Relaxed structures: C2/m TaSb2(10-1) on P63/mmc La(0001)

2 cells of TaSb2(10-1) on 6 of La(0001), with [010] along [11-20]; the film is strained by +4.0% and +2.1% in the plane and −1.5% along its normal. The learned potential PET-MAD placed the film on the substrate, for up to three pairs of terminations. DFT then relaxed up to 6 Å on each side of the interface, with the rest of the substrate held and the rest of the film rigid, and the same atoms of each slab alone.

The interface (24 La, 24 Sb and 12 Ta atoms), relaxed in r2SCAN+rVV10:
60
Lattice="3.7503 0 0 0 19.487 0 0 0 34.56" pbc="T T F"
La 0.004 2.159 6.677
La 1.879 5.407 6.677
La 0.004 8.655 6.677
La 1.879 11.903 6.677
La 0.004 15.15 6.677
La 1.879 18.398 6.677
La 1.887 3.236 9.446
La 0.012 6.484 9.446
La 1.887 9.732 9.446
La 0.012 12.98 9.446
La 1.887 16.228 9.446
La 0.012 19.475 9.446
La 0.049 2.765 12.073
La 1.941 11.837 12.298
La 3.746 14.93 12.381
La 2.708 18.336 12.636
La 1.802 6.127 12.816
La 3.461 9.137 13.635
La 1.309 0.64 14.836
La 1.511 15.509 14.995
La 3.29 3.967 15.118
La 1.484 12.252 15.323
La 1.425 7.426 16.692
La 3.508 17.708 16.753
Sb 3.299 10.329 17.195
Sb 3.231 1.418 17.341
Sb 3.324 14.339 17.395
Sb 3.255 5.114 18
Ta 1.405 12.534 18.595
Ta 1.37 3.131 18.677
Ta 1.372 0.119 19.208
Ta 1.4 9.717 19.312
Sb 3.267 7.549 19.705
Sb 3.201 17.273 19.692
Sb 3.249 1.899 20.547
Sb 3.272 11.546 20.549
Sb 1.375 14.299 21.108
Sb 1.378 4.602 21.189
Sb 1.354 18.404 21.833
Sb 1.386 8.646 21.94
Ta 3.255 6.485 22.42
Ta 3.239 16.225 22.395
Ta 3.25 3.37 23.082
Ta 3.25 13.114 23.082
Sb 1.376 1.25 23.629
Sb 1.376 10.993 23.629
Sb 1.375 5.235 24.348
Sb 1.375 14.978 24.348
Sb 3.251 8.065 24.922
Sb 3.251 17.808 24.922
Sb 3.25 2.382 25.948
Sb 3.25 12.125 25.948
Ta 1.374 0.085 26.215
Ta 1.374 9.828 26.215
Ta 1.377 6.786 26.733
Ta 1.377 16.529 26.733
Sb 3.252 4.848 27.587
Sb 3.252 14.592 27.587
Sb 3.246 8.637 28.125
Sb 3.246 18.381 28.125

The strained slab of C2/m TaSb2(10-1) alone (24 Sb and 12 Ta atoms), relaxed in r2SCAN+rVV10:
36
Lattice="3.7503 0 0 0 19.487 0 0 0 24" pbc="T T F"
Sb 3.251 1.117 6.641
Sb 3.251 10.86 6.641
Sb 3.251 4.924 7.149
Sb 3.251 14.668 7.149
Ta 1.376 2.975 7.942
Ta 1.376 12.718 7.942
Ta 1.376 9.667 8.482
Ta 1.376 19.411 8.482
Sb 3.251 7.388 8.788
Sb 3.251 17.131 8.788
Sb 3.251 1.755 9.803
Sb 3.251 11.498 9.803
Sb 1.375 4.492 10.406
Sb 1.375 14.235 10.406
Sb 1.376 8.581 11.11
Sb 1.376 18.324 11.11
Ta 3.251 6.422 11.618
Ta 3.251 16.165 11.618
Ta 3.25 3.284 12.316
Ta 3.25 13.028 12.316
Sb 1.377 1.164 12.863
Sb 1.377 10.908 12.863
Sb 1.375 5.149 13.582
Sb 1.375 14.893 13.582
Sb 3.252 7.979 14.156
Sb 3.252 17.723 14.156
Sb 3.25 2.296 15.183
Sb 3.25 12.04 15.183
Ta 1.374 -0.001 15.449
Ta 1.374 9.743 15.449
Ta 1.377 6.7 15.967
Ta 1.377 16.444 15.967
Sb 3.252 4.763 16.821
Sb 3.252 14.506 16.821
Sb 3.247 8.552 17.359
Sb 3.247 18.295 17.359
